Relaxed structures: amorphous Hf oxynitride with 45% N

A learned potential made each cell by melting and quenching, and DFT then relaxed it at 0 K.

A cell of the glass, with its volume free (Hf38N28O34), relaxed in r2SCAN+rVV10:
100
Lattice="10.9937 0 0 0 10.9937 0 0 0 10.9937" pbc="T T T"
O 7.8 7.483 0.019
N 2.393 8.36 0.069
O 4.145 0.053 0.168
N 0.916 5.572 0.283
N 10.214 2.57 0.531
O 7.847 3.861 0.627
Hf 5.833 3.951 0.73
Hf 2.449 4.546 1.073
O 1.407 0.498 1.157
Hf 3.716 9.329 1.315
Hf 0.967 7.352 1.386
Hf 3.27 1.507 1.535
Hf 6.755 8.223 1.543
O 5.191 2.328 1.618
N 10.679 9.099 1.581
O 7.921 9.89 1.801
Hf 9.572 3.653 2.178
N 5.888 4.76 2.525
O 2.45 6.1 2.452
O 4.852 8.13 2.571
N 3.029 3.263 2.749
O 2.157 8.544 2.694
O 10.432 6.77 2.807
Hf 0.987 10.347 2.77
N 3.338 10.831 2.793
N 7.662 7.456 3.134
Hf 9.421 8.478 3.215
Hf 8.108 0.341 3.265
N 9.284 2.093 3.425
N 0.16 4.177 3.422
O 8.489 4.71 3.611
O 1.284 1.185 3.723
Hf 4.984 3.256 3.676
O 10.039 10.504 3.813
N 6.617 1.622 3.867
Hf 3.491 7.341 3.996
Hf 2.162 4.612 4.073
Hf 6.763 5.849 4.079
N 4.053 5.349 4.502
Hf 0.019 2.396 4.607
Hf 10.216 5.811 4.61
Hf 3 0.258 4.736
O 1.263 6.412 4.741
O 7.491 10.096 4.755
Hf 7.879 3.015 4.92
O 1.462 9.839 4.874
O 4.315 1.777 5.179
N 9.906 8.169 5.218
N 4.446 10.014 5.403
Hf 5.955 0.433 5.522
N 5.972 7.232 5.512
O 1.697 3.413 5.606
N 6.273 4.164 5.566
O 8.382 6.104 5.617
Hf 10.669 10.063 5.884
Hf 7.717 8.141 6.027
N 9.65 3.505 6.106
N 3.287 7.366 6.124
N 0.253 1.171 6.382
Hf 4.768 5.803 6.436
N 7.519 1.634 6.501
Hf 1.246 7.346 6.563
Hf 4.512 8.821 7.04
N 10.873 5.935 7.114
O 9.131 10.614 7.156
Hf 9.47 1.73 7.318
Hf 1.274 2.788 7.427
Hf 8.963 5.269 7.413
O 0.643 9.098 7.38
N 6.577 9.199 7.469
Hf 6.097 2.905 7.615
O 4.402 4.086 7.565
N 5.546 0.806 7.847
O 8.115 7.09 7.932
Hf 7.415 10.904 8.258
O 2.717 1.818 8.369
O 7.638 3.925 8.37
N 5.063 7.011 8.395
O 1.775 4.399 8.599
O 2.022 7.142 8.636
N 3.334 9.734 8.554
O 10.741 2.518 8.806
Hf 4.044 0.498 9.161
O 8.37 1.507 9.178
Hf 6.827 7.916 9.2
Hf 0.448 5.894 9.313
Hf 1.419 9.174 9.296
Hf 3.545 3.69 9.393
O 9.646 5.013 9.404
O 5.337 2.795 9.695
O 7.81 9.741 9.844
Hf 3.766 7.088 9.964
O 10.777 7.828 9.996
N 0.034 10.582 9.955
Hf 8.932 3.24 10.054
Hf 0.625 1.528 10.608
N 4.055 5.148 10.826
Hf 9.674 9.308 10.775
N 2.441 2.694 10.936
O 5.197 8.27 10.95

A cell of the glass, with its volume free (Hf38N28O34), relaxed in r2SCAN+rVV10:
100
Lattice="10.8782 0 0 0 10.8782 0 0 0 10.8782" pbc="T T T"
Hf 5.004 5.234 0.107
O 9.355 8.016 0.105
Hf 8.271 3.414 0.15
Hf 2.549 7.642 0.223
N 4.049 9.178 0.306
N 2.428 0.988 0.524
Hf 10.808 9.373 0.579
N 1.209 3.544 0.774
Hf 8.036 6.637 1.013
Hf 5.437 2.169 1.234
O 4.126 3.645 1.341
N 3.682 6.375 1.345
O 9.947 2.395 1.565
O 10.575 0.02 1.836
Hf 1.109 1.737 1.846
O 0.732 5.796 1.772
N 1.617 8.726 1.795
N 8.665 4.916 1.93
N 7.301 2.461 1.985
Hf 2.534 4.687 2.012
O 6.084 5.373 2.111
Hf 3.399 10.083 2.092
N 4.67 0.819 2.548
Hf 10.427 4.228 2.554
O 7.1 7.684 2.563
O 7.571 10.4 2.601
O 10.152 8.32 2.77
Hf 8.791 1.165 2.871
Hf 4.997 6.994 3.005
Hf 7.185 4.081 3.263
O 2.017 0.363 3.369
N 1.806 3.177 3.352
Hf 0.981 6.928 3.394
N 4.54 8.98 3.361
Hf 8.39 8.752 3.729
Hf 0.562 9.827 3.692
O 9.351 3.03 3.915
N 2.754 5.955 3.867
Hf 5.899 10.556 3.859
Hf 3.685 2.026 4.131
N 5.224 3.399 4.147
N 9.715 10.591 4.334
N 10.782 5.44 4.457
O 7.517 1.262 4.567
N 1.114 8.296 5.013
N 5.257 6.598 5.058
Hf 1.646 4.281 5.174
N 8.357 7.297 5.235
N 4.963 0.851 5.302
O 7.445 4.116 5.302
N 7.163 9.64 5.34
Hf 4.614 4.737 5.628
Hf 3.061 7.551 5.724
Hf 6.458 2.318 5.947
N 2.991 2.843 5.905
Hf 8.697 0.123 6.045
Hf 9.35 3.691 5.953
O 0.354 2.928 6.087
Hf 10.092 6.874 6.065
Hf 6.563 7.878 6.171
O 4.549 8.852 6.311
N 2.883 5.577 6.485
O 2.272 10.603 6.828
N 8.543 2.058 6.941
Hf 4.314 10.784 6.981
O 10.612 0.189 7.1
Hf 1.649 1.675 7.093
O 5.562 3.864 7.156
N 9.778 5.258 7.254
O 2.191 7.844 7.572
O 5.966 1.32 7.712
N 10.123 8.139 7.733
Hf 0.822 9.361 7.919
O 8.173 10.462 8.065
O 6.955 7.851 8.164
N 3.317 1.565 8.521
Hf 2.581 5.79 8.507
O 1.271 4.176 8.566
Hf 9.618 1.3 8.742
N 4.938 9.961 8.741
O 0.743 1.619 8.945
Hf 5.017 2.9 8.855
Hf 8.681 8.683 9.051
Hf 10.386 5.124 9.152
Hf 6.661 0.214 9.352
O 9.701 3.24 9.511
N 3.677 4.268 9.575
O 4.01 6.866 9.571
O 10.111 10.201 9.688
Hf 5.443 8.328 9.821
O 1.169 6.502 9.851
O 1.626 9.391 9.863
Hf 3.297 10.774 9.931
Hf 2.082 2.856 9.977
O 8.11 1.406 10.172
O 8.762 5.439 10.317
O 5.158 1.171 10.389
N 6.292 3.62 10.427
O 7.112 9.421 10.352
O 6.41 6.72 10.746

A cell of the glass, with its volume free (Hf38N28O34), relaxed in r2SCAN+rVV10:
100
Lattice="10.9205 0 0 0 10.9205 0 0 0 10.9205" pbc="T T T"
N 10.037 10.701 0.313
Hf 3.863 2.793 0.383
N 5.558 3.864 0.463
Hf 7.874 10.683 0.542
O 1.787 1.342 0.647
Hf 8.897 5.204 0.562
O 5.761 10.482 0.631
Hf 1.379 4.918 0.654
Hf 10.052 7.989 0.667
O 8.006 8.685 0.739
Hf 1.122 10.292 0.985
O 4.778 7.188 1.199
Hf 9.685 2.118 1.362
O 3.071 9.432 1.356
N 2.302 6.659 1.519
Hf 6.642 2.53 1.65
N 0.172 3.571 1.573
Hf 6.7 7.392 1.788
N 8.32 3.728 1.873
N 2.912 3.942 1.938
N 4.606 1.581 2.034
N 8.904 6.589 2.242
N 7.845 0.815 2.325
N 0.251 8.764 2.292
Hf 3.95 5.673 2.403
Hf 4.685 10.369 2.38
Hf 1.592 2.285 2.513
O 6.393 9.168 2.808
O 1.78 0.102 2.916
Hf 2.25 8.205 3.01
O 6.042 5.929 3.074
N 10.489 1.459 3.181
O 6.32 3.246 3.627
Hf 7.78 4.933 3.557
O 3.81 9.139 3.849
Hf 9.984 7.538 3.903
Hf 0.063 10.34 3.901
Hf 7.474 10.552 3.897
O 3.036 6.499 4.042
Hf 4.722 2.073 4.082
N 9.115 9.374 4.221
N 5.429 0.188 4.342
O 2.71 2.448 4.291
N 8.766 3.691 4.816
O 0.247 6.033 4.816
N 1.022 8.565 4.813
Hf 9.801 1.94 5.038
O 8.599 6.413 4.951
O 7.961 0.953 5.625
N 0.266 0.42 5.721
O 0.323 3.228 5.696
Hf 4.488 9.722 5.737
Hf 2.012 6.725 5.771
Hf 1.795 1.845 5.957
O 5.183 2.591 6.001
O 6.728 5.019 6.016
O 2.988 0.188 6.101
Hf 10.011 4.912 6.085
O 5.636 8.046 6.067
Hf 7.178 3.145 6.166
Hf 7.251 6.936 6.544
Hf 1.442 9.752 6.644
O 3.53 5.736 6.723
N 3.022 8.416 6.684
O 9.062 3.306 7.258
O 0.907 5.529 7.348
O 7.778 8.791 7.41
Hf 7.414 10.756 7.439
O 9.245 6.2 7.51
N 5.352 10.828 7.52
N 2.533 2.602 7.663
O 0.263 8.546 7.717
Hf 4.601 2.004 7.874
Hf 4.314 7.308 7.915
O 6.873 2.101 8.04
O 9.166 0.429 8.345
Hf 2.735 4.656 8.3
O 1.152 0.093 8.405
N 6.318 6.563 8.353
O 4.75 3.948 8.614
Hf 10.741 6.842 8.722
Hf 8.813 2.369 9.019
Hf 10.475 9.956 9.223
N 2.864 6.464 9.29
Hf 1.666 1.827 9.457
Hf 7.328 8.036 9.514
O 7.13 10.202 9.495
N 9.376 8.216 9.557
N 4.63 8.543 9.581
Hf 5.047 10.461 9.623
N 3.835 1.258 9.738
Hf 6.313 4.888 9.699
O 8.181 4.198 9.759
O 10.574 2.311 9.935
N 2.237 3.739 10.137
N 1.064 8.819 10.454
N 10.647 6.084 10.727
Hf 3.02 7.826 10.784
O 7.899 1.779 10.859
N 7.217 6.366 10.907

A cell of the glass, with its volume free (Hf38N28O34), relaxed in r2SCAN+rVV10:
100
Lattice="11.0273 0 0 0 11.0273 0 0 0 11.0273" pbc="T T T"
N 7.892 5.209 0.019
N 9.582 1.768 0.321
N 10.778 4.495 0.34
Hf 5.231 1.478 0.409
Hf 6.204 6.563 0.474
O 6.902 2.62 0.592
O 0.396 10.006 0.616
Hf 1.919 3.628 0.765
O 8.538 10.416 0.916
Hf 0.475 0.9 1.095
N 5.074 8.458 1.116
Hf 9.05 3.81 1.191
O 3.697 2.703 1.301
Hf 0.379 6.473 1.293
O 7.71 7.725 1.252
N 1.926 8.012 1.417
Hf 3.645 9.843 1.577
O 4.889 5.789 1.697
Hf 6.726 9.77 1.672
N 1.945 5.363 1.945
N 4.771 0.367 2.071
O 2.088 0.116 2.18
Hf 8.738 0.988 2.27
O 9.353 5.619 2.34
N 1.198 2.608 2.565
Hf 3.51 6.92 2.569
Hf 0.911 9.459 2.745
O 10.582 7.899 2.774
N 10.485 0.185 2.959
Hf 3.254 1.641 3.036
Hf 8.63 7.438 2.984
N 7.124 0.287 3.128
N 9.257 2.914 3.162
O 3.069 9.074 3.387
O 7.239 8.762 3.476
Hf 1.653 4.435 3.822
O 4.97 7.076 4.167
Hf 10.984 1.647 4.28
Hf 9.189 4.728 4.26
O 3.262 3.305 4.354
N 2.443 6.284 4.376
O 1.833 0.825 4.725
N 11.01 5.53 4.704
O 4.306 0.938 4.766
N 7.992 6.421 4.8
O 1.038 9.346 4.768
Hf 6.221 0.142 4.866
Hf 6.437 8.045 5.198
O 5.024 9.557 5.228
Hf 0.896 7.426 5.389
Hf 3.026 10.058 5.415
O 0.963 3.176 5.559
O 9.628 1.167 5.738
Hf 3.853 6.496 5.79
O 7.514 9.773 5.887
Hf 2.816 2.098 6.131
O 2.827 8.142 6.218
N 9.17 4.17 6.261
O 6.895 1.275 6.436
O 10.195 8.981 6.505
Hf 0.071 4.651 6.663
N 5.871 6.786 6.795
Hf 9.076 10.562 6.836
Hf 7.703 5.723 6.892
O 4.504 2.724 7.042
N 3.163 0.243 7.167
Hf 8.341 2.526 7.33
N 0.558 6.717 7.258
N 3.311 5.39 7.542
O 6.87 4.068 7.611
Hf 5.332 0.998 7.906
O 2.004 2.525 7.999
O 8.869 6.695 8.246
O 5.473 10.079 8.155
N 9.61 1.194 8.395
Hf 10.415 8.288 8.384
Hf 4.833 6.517 8.636
O 0.208 4.515 8.679
Hf 3.72 3.641 8.756
O 0.81 9.679 8.849
O 8.877 9.723 8.796
Hf 1.8 6.116 8.888
O 7.031 1.699 9.003
Hf 2.415 0.655 9.105
N 8.884 3.729 9.083
N 3.204 7.565 9.456
N 4.242 1.726 9.562
Hf 10.592 2.581 9.571
O 6.13 7.614 9.742
Hf 6.943 3.745 9.832
N 5.231 4.882 9.755
Hf 9.608 5.505 9.804
Hf 5.031 9.342 9.918
Hf 8.318 0.257 10.082
O 2.439 4.554 10.063
N 0.172 7.115 10.168
N 1.311 1.869 10.544
Hf 1.691 8.785 10.462
N 3.199 10.266 10.529
N 6.31 10.761 10.77

A cell of the glass, with its volume free (Hf38N28O34), relaxed in r2SCAN+rVV10:
100
Lattice="10.8364 0 0 0 10.8364 0 0 0 10.8364" pbc="T T T"
N 9.029 5.118 0.046
Hf 0.002 1.268 0.354
Hf 5.879 1.072 0.57
N 0.543 3.322 0.568
N 5.999 6.043 0.587
Hf 8.228 9.597 0.623
Hf 3.189 10.164 0.927
O 8.912 2.484 1.033
N 6.169 3.033 0.983
O 1.017 5.867 1.022
Hf 4.367 7.325 1.284
N 2.4 8.225 1.442
Hf 7.792 6.63 1.57
N 7.348 0.231 1.764
Hf 2.011 4.197 1.838
Hf 9.879 4.208 1.837
Hf 5.401 4.613 1.984
N 3.586 5.537 2
Hf 0.419 7.472 2.044
N 4.683 0.3 2.094
O 10.091 9.123 2.071
O 7.435 8.444 2.348
O 10.595 0.977 2.44
O 2.842 2.406 2.368
O 9.632 6.27 2.406
Hf 8.432 1.549 2.908
N 4.892 8.372 3.036
N 6.78 5.604 3.151
N 0.651 3.915 3.337
Hf 6.384 10.094 3.395
Hf 4.442 1.637 3.613
N 8.767 3.525 3.559
Hf 1.314 1.798 3.717
O 4.937 3.7 3.833
Hf 10.481 10.075 3.781
N 1.804 10.392 3.864
O 1.085 7.528 3.972
Hf 2.995 8.492 3.978
O 8.595 10.697 4.039
N 6.592 1.589 4.17
Hf 6.061 7.173 4.372
Hf 6.989 3.677 4.634
N 4.714 10.67 4.874
O 2.883 1.789 5.001
Hf 10.212 3.879 5.07
N 10.712 1.732 5.161
N 4.129 6.94 5.202
O 7.05 8.748 5.164
O 9.967 8.932 5.375
Hf 4.254 4.852 5.47
O 2.391 4.314 5.569
N 9.713 5.876 5.649
O 6.458 5.534 5.716
Hf 0.21 7.285 5.911
O 2.517 8.805 6.001
Hf 2.829 10.821 5.972
O 8.35 3.559 6.199
Hf 5.777 0.932 6.254
N 5.468 3.012 6.352
Hf 8.419 9.106 6.715
Hf 8.121 5.436 6.977
O 1.644 6.457 7.012
Hf 10.721 1.478 7.173
O 0.258 3.563 7.235
Hf 3.471 7.394 7.216
O 6.889 10.521 7.442
Hf 2.095 4.515 7.525
N 4.082 5.335 7.523
N 1.413 0.165 7.567
N 4.179 0.426 7.59
N 9.458 10.756 7.59
O 7.819 7.398 7.783
O 10.228 8.168 7.822
Hf 5.154 3.586 8.215
O 5.128 8.174 8.163
O 9.565 5.331 8.366
O 3.165 3.042 8.629
N 6.724 4.919 8.791
O 2.089 8.419 8.827
Hf 8.148 0.741 8.965
Hf 2.585 1.142 9.017
Hf 0.322 9.684 8.964
Hf 5.217 10.012 8.987
O 0.624 2.037 9.195
O 6.399 2.157 9.248
O 8.958 2.633 9.191
O 1.318 5.271 9.313
Hf 10.589 3.935 9.518
Hf 6.014 6.714 9.472
Hf 9.327 6.971 9.476
O 3.893 6.634 10.01
N 6.853 10.463 10.108
O 4.169 0.587 10.247
Hf 1.955 6.966 10.252
N 9.606 10.676 10.271
Hf 7.524 3.703 10.363
N 7.777 7.755 10.49
O 0.007 7.922 10.453
N 1.591 0.028 10.61
O 4.567 9.022 10.787

A cell of the glass, with its volume free (Hf38N28O34), relaxed in r2SCAN+rVV10:
100
Lattice="10.9233 0 0 0 10.9233 0 0 0 10.9233" pbc="T T T"
N 4.156 2.695 0.02
Hf 5.732 4.092 0.069
N 1.854 5.726 0.059
O 10.813 0.515 0.216
Hf 0.526 4.193 0.892
N 3.772 8.079 0.926
O 6.385 8.662 1.026
Hf 8.31 4.652 1.192
N 6.267 5.861 1.233
N 2.629 10.768 1.235
Hf 0.811 10.036 1.497
Hf 9.301 1.24 1.596
Hf 3.337 1.783 1.833
Hf 2.288 6.832 1.763
N 9.658 3.233 1.985
Hf 4.791 9.667 2.013
O 1.762 3.062 2.088
O 6.654 3.537 2.271
N 8.874 6.039 2.46
Hf 7.276 7.471 2.488
N 1.127 8.289 2.647
O 4.849 0.673 2.723
N 0.721 5.439 2.737
O 10.564 0.086 2.83
O 8.904 8.671 2.944
O 4.015 3.35 3.125
O 3.491 5.921 3.108
N 8.055 0.832 3.165
Hf 5.35 4.957 3.249
Hf 10.333 7.237 3.476
O 6.144 9.114 3.451
O 2.413 0.972 3.587
Hf 2.227 4.293 3.749
O 3.671 9.289 3.758
Hf 9.973 4.325 3.851
Hf 7.075 2.439 4.004
N 6.345 6.584 4.064
Hf 9.016 10.251 4.192
Hf 4.113 0.294 4.699
Hf 1.884 8.431 4.693
N 0.646 3.297 4.907
N 8.577 3.435 5.043
N 9.308 6.107 5.001
Hf 1.299 1.281 5.136
N 5.951 4.172 5.13
Hf 5.179 8.178 5.071
N 10.578 8.726 5.078
N 5.738 1.481 5.242
O 1.022 6.576 5.194
O 10.255 0.631 5.566
O 3.146 4.332 5.634
Hf 7.383 5.617 5.659
O 7.829 9.791 5.811
O 3.187 1.717 5.879
N 3.38 7.776 5.95
N 1.907 10.234 5.883
N 4.929 9.971 6.323
Hf 4.743 2.981 6.361
O 6.326 7.271 6.513
Hf 9.8 2.627 6.556
Hf 10.46 6.674 6.591
Hf 6.618 0.283 6.734
Hf 10.912 9.879 6.685
Hf 1.678 3.909 6.936
O 8.204 1.57 7.078
N 10.608 4.614 7.209
O 0.83 1.988 7.275
Hf 3.2 9.244 7.275
O 8.28 6.021 7.614
O 9.471 8.422 7.586
Hf 7.469 8.368 7.691
O 1.12 8.431 7.793
N 5.8 1.932 8.082
O 3.326 3.087 8.119
O 2.176 5.423 8.226
N 7.297 10.317 8.498
O 10.476 10.656 8.585
O 9.592 2.753 8.732
Hf 9.366 4.86 8.916
N 2.584 0.193 8.99
O 10.605 6.731 9.043
Hf 7.732 1.944 9.092
O 3.474 8.143 9.087
Hf 0.786 1.278 9.326
Hf 1.727 6.987 9.306
Hf 4.296 1.368 9.359
O 6.652 7.942 9.468
Hf 10.258 8.857 9.503
Hf 2.921 4.202 9.82
N 4.659 5.364 9.933
N 7.519 3.843 10.037
N 1.214 3.051 10.21
Hf 3.17 9.72 10.446
Hf 7.075 9.961 10.445
O 1.065 8.77 10.626
N 5.013 10.637 10.585
Hf 5.279 7.129 10.72
O 8.925 9.075 10.846
O 7.95 0.92 10.898
O 9.841 5.059 10.861
